Relaxed structures: Fm-3m La(111) on Pm-3m MgAu(110)

5 cells of La(111) on 4 of MgAu(110), with [1-21] along [001]; the film is strained by +1.1% and −0.9% in the plane and +0.2% along its normal. The learned potential PET-MAD placed the film on the substrate, for up to three pairs of terminations. DFT then relaxed up to 6 Å on each side of the interface, with the rest of the substrate held and the rest of the film rigid, and the same atoms of each slab alone.

The interface (Au20La20Mg20), relaxed in r2SCAN+rVV10:
60
Lattice="-6.5066 0 0 -3.2533 -9.2018 0 0 0 34.56" pbc="T T F"
Mg -6.507 -4.601 6.953
Mg -3.254 -4.601 6.953
Mg -3.254 0 6.953
Mg -0.001 0 6.953
Au -8.133 -6.904 7.116
Au -4.88 -6.904 7.116
Au -4.88 -2.303 7.116
Au -1.626 -2.303 7.116
Mg -6.508 -6.901 9.312
Mg -3.255 -6.901 9.312
Au -4.883 -4.602 9.309
Au -1.63 -4.602 9.309
Mg -6.508 -2.3 9.312
Mg -3.255 -2.3 9.312
Au -4.883 -0.001 9.309
Au -1.63 -0.001 9.309
Au -8.133 -6.901 11.604
Au -4.88 -6.901 11.604
Mg -6.507 -4.601 11.604
Mg -3.253 -4.601 11.604
Au -4.88 -2.3 11.604
Au -1.627 -2.3 11.604
Mg -3.253 0 11.604
Mg 0 0 11.604
Au -4.844 -4.615 13.843
Au -1.608 -0.017 13.849
Au -8.149 -9.194 13.862
Au -1.651 -4.616 13.861
Mg -6.505 -6.914 13.979
Mg -3.263 -6.909 14.02
Mg -6.504 -2.288 13.986
Mg -3.26 -2.33 13.996
Mg -6.473 -4.535 16.009
Mg -3.232 -0.116 16.047
Mg -3.261 -9.099 16.176
Mg -3.254 -4.697 16.206
Au -8.027 -6.923 16.517
Au -1.617 -2.359 16.503
Au -4.922 -2.275 16.527
Au -5.07 -6.905 16.582
La -6.723 -8.546 19.138
La -3.372 -6.836 19.148
La -6.81 -5.102 19.11
La -3.348 -2.996 19.142
La -6.631 -1.462 19.12
La -4.719 -8.757 22.069
La -4.719 -5.036 22.061
La -1.404 -3.231 22.099
La -4.688 -1.342 22.103
La -7.93 -6.897 22.155
La -6.699 -8.738 25.11
La -3.446 -6.898 25.11
La -6.699 -5.058 25.11
La -3.446 -3.217 25.11
La -6.699 -1.377 25.11
La -8.89 -8.732 27.901
La -5.637 -6.892 27.901
La -2.383 -5.051 27.901
La -5.637 -3.211 27.901
La -2.383 -1.371 27.901

The strained slab of Fm-3m La(111) alone (La20), relaxed in r2SCAN+rVV10:
20
Lattice="-6.5066 0 0 -3.2533 -9.2018 0 0 0 22.4" pbc="T T F"
La -6.478 -7.715 6.637
La -3.287 -5.882 6.633
La -6.487 -4.05 6.638
La -3.272 -2.184 6.622
La -6.521 -0.388 6.651
La -8.596 -7.856 9.445
La -2.097 -4.163 9.44
La -5.371 -6.03 9.486
La -5.347 -2.354 9.474
La -2.118 -0.506 9.477
La -9.194 -9.094 12.709
La -5.94 -7.253 12.709
La -2.687 -5.413 12.709
La -5.94 -3.573 12.709
La -2.687 -1.732 12.709
La -4.878 -9.087 15.501
La -8.131 -7.247 15.501
La -4.878 -5.407 15.501
La -1.625 -3.566 15.501
La -4.878 -1.726 15.501
